Relaxed structures: I41/amd Sn(100) on Pm-3m PrMg(110)

6 cells of Sn(100) on 5 of PrMg(110), with [001] along [1-1-2]; the film is strained by +0.2% and −3.3% in the plane and +1.7% along its normal. The learned potential PET-MAD placed the film on the substrate, for up to three pairs of terminations. DFT then relaxed up to 6 Å on each side of the interface, with the rest of the substrate held and the rest of the film rigid, and the same atoms of each slab alone.

The interface (Mg25Pr25Sn48), relaxed in r2SCAN+rVV10:
98
Lattice="-7.8189 5.5288 0 -3.9095 -11.0576 0 0 0 36" pbc="T T F"
Pr -7.82 -5.537 6.545
Pr -3.91 -5.537 6.545
Pr -7.82 -0.008 6.545
Pr -3.91 -0.008 6.545
Pr -7.82 5.521 6.545
Mg -5.866 -8.301 6.563
Mg -9.775 -2.772 6.563
Mg -5.866 -2.772 6.563
Mg -1.956 -2.772 6.563
Mg -5.866 2.757 6.563
Pr -7.82 -8.29 9.29
Pr -3.91 -8.29 9.29
Mg -9.771 -5.525 9.261
Mg -5.861 -5.525 9.261
Pr -7.82 -2.762 9.29
Pr -3.911 -2.762 9.29
Mg -9.771 0.003 9.261
Mg -5.861 0.003 9.261
Mg -1.952 0.003 9.261
Pr -7.82 2.767 9.29
Mg -5.864 -8.293 12.092
Pr -7.819 -5.529 12.092
Pr -3.909 -5.529 12.092
Mg -9.774 -2.764 12.092
Mg -5.864 -2.764 12.092
Mg -1.955 -2.764 12.092
Pr -7.819 0 12.092
Pr -3.909 0 12.092
Pr 0 0 12.092
Mg -5.864 2.764 12.092
Pr -3.929 2.717 14.691
Pr -7.793 2.821 14.689
Pr -3.886 -8.27 14.848
Pr -3.96 -2.794 14.823
Pr -7.81 -2.754 14.873
Mg -1.969 -0.008 14.867
Mg -9.642 -5.533 14.969
Mg -5.993 0.025 14.982
Mg -6.025 -5.569 15.05
Mg -9.628 0.047 15.068
Mg -1.668 -2.793 17.333
Mg -6.233 -8.285 17.391
Mg -5.841 2.754 17.363
Pr -3.892 -10.98 17.572
Mg -9.642 -2.716 17.638
Pr -3.954 -0.118 17.593
Pr -3.942 -5.52 17.686
Mg -6 -2.794 17.668
Pr -7.877 -5.497 18.149
Pr -7.785 -0.005 18.176
Sn -4.322 -8.457 19.453
Sn -3.42 -2.687 19.534
Sn -7.075 3.63 20.027
Sn -4.69 1.871 20.089
Sn -1.971 -0.027 20.189
Sn -7.856 -2.74 20.27
Sn -2.462 -6.468 20.369
Sn -5.443 -4.553 20.376
Sn -10.037 -4.65 20.475
Sn -5.58 -0.947 20.461
Sn -6.623 -7.174 20.739
Sn -8.856 1.537 20.864
Sn -2.078 0.039 23.115
Sn -4.7 1.87 23.194
Sn -7.275 3.762 23.205
Sn -5.415 -7.92 23.299
Sn -2.769 -6.394 23.264
Sn -8.162 -6.075 23.301
Sn -5.394 -4.498 23.273
Sn -10.692 -4.224 23.272
Sn -2.4 -3.261 23.313
Sn -7.97 -2.664 23.276
Sn -4.89 -1.405 23.26
Sn -7.446 0.417 23.333
Sn -5.729 -7.743 26.226
Sn -2.524 -6.556 26.23
Sn -8.336 -5.9 26.226
Sn -5.131 -4.713 26.23
Sn -10.942 -4.057 26.226
Sn -2.471 -3.136 26.226
Sn -7.737 -2.87 26.23
Sn -5.078 -1.293 26.226
Sn -1.873 -0.106 26.23
Sn -7.684 0.55 26.226
Sn -4.479 1.737 26.23
Sn -7.085 3.58 26.23
Sn -5.484 -7.919 29.195
Sn -2.766 -6.382 29.199
Sn -8.091 -6.076 29.195
Sn -5.372 -4.539 29.199
Sn -10.697 -4.233 29.195
Sn -2.226 -3.312 29.195
Sn -7.978 -2.696 29.199
Sn -4.833 -1.469 29.195
Sn -2.114 0.068 29.199
Sn -7.439 0.374 29.195
Sn -4.721 1.911 29.199
Sn -7.327 3.754 29.199

The strained slab of I41/amd Sn(100) alone (Sn48), relaxed in r2SCAN+rVV10:
48
Lattice="-7.8189 5.5288 0 -3.9095 -11.0576 0 0 0 22.4" pbc="T T F"
Sn -5.787 -7.758 6.841
Sn -2.631 -6.555 6.846
Sn -8.394 -5.915 6.841
Sn -5.237 -4.712 6.846
Sn -11 -4.072 6.841
Sn -2.529 -3.151 6.841
Sn -7.844 -2.869 6.846
Sn -5.136 -1.308 6.841
Sn -1.979 -0.105 6.846
Sn -7.742 0.535 6.841
Sn -4.586 1.738 6.846
Sn -7.192 3.581 6.846
Sn -5.657 -7.875 9.736
Sn -2.77 -6.431 9.74
Sn -8.263 -6.032 9.736
Sn -5.377 -4.588 9.74
Sn -10.869 -4.189 9.736
Sn -2.399 -3.268 9.736
Sn -7.983 -2.745 9.74
Sn -5.005 -1.425 9.736
Sn -2.119 0.019 9.74
Sn -7.611 0.418 9.736
Sn -4.725 1.862 9.74
Sn -7.332 3.705 9.74
Sn -5.815 -7.745 12.685
Sn -2.61 -6.558 12.689
Sn -8.421 -5.902 12.685
Sn -5.216 -4.715 12.689
Sn -11.027 -4.059 12.685
Sn -2.557 -3.138 12.685
Sn -7.822 -2.873 12.689
Sn -5.163 -1.295 12.685
Sn -1.958 -0.108 12.689
Sn -7.77 0.548 12.685
Sn -4.564 1.735 12.689
Sn -7.171 3.578 12.689
Sn -5.57 -7.921 15.654
Sn -2.851 -6.385 15.658
Sn -8.176 -6.078 15.654
Sn -5.458 -4.541 15.658
Sn -10.782 -4.235 15.654
Sn -2.312 -3.314 15.654
Sn -8.064 -2.699 15.658
Sn -4.918 -1.471 15.654
Sn -2.2 0.066 15.658
Sn -7.525 0.372 15.654
Sn -4.806 1.909 15.658
Sn -7.412 3.752 15.658
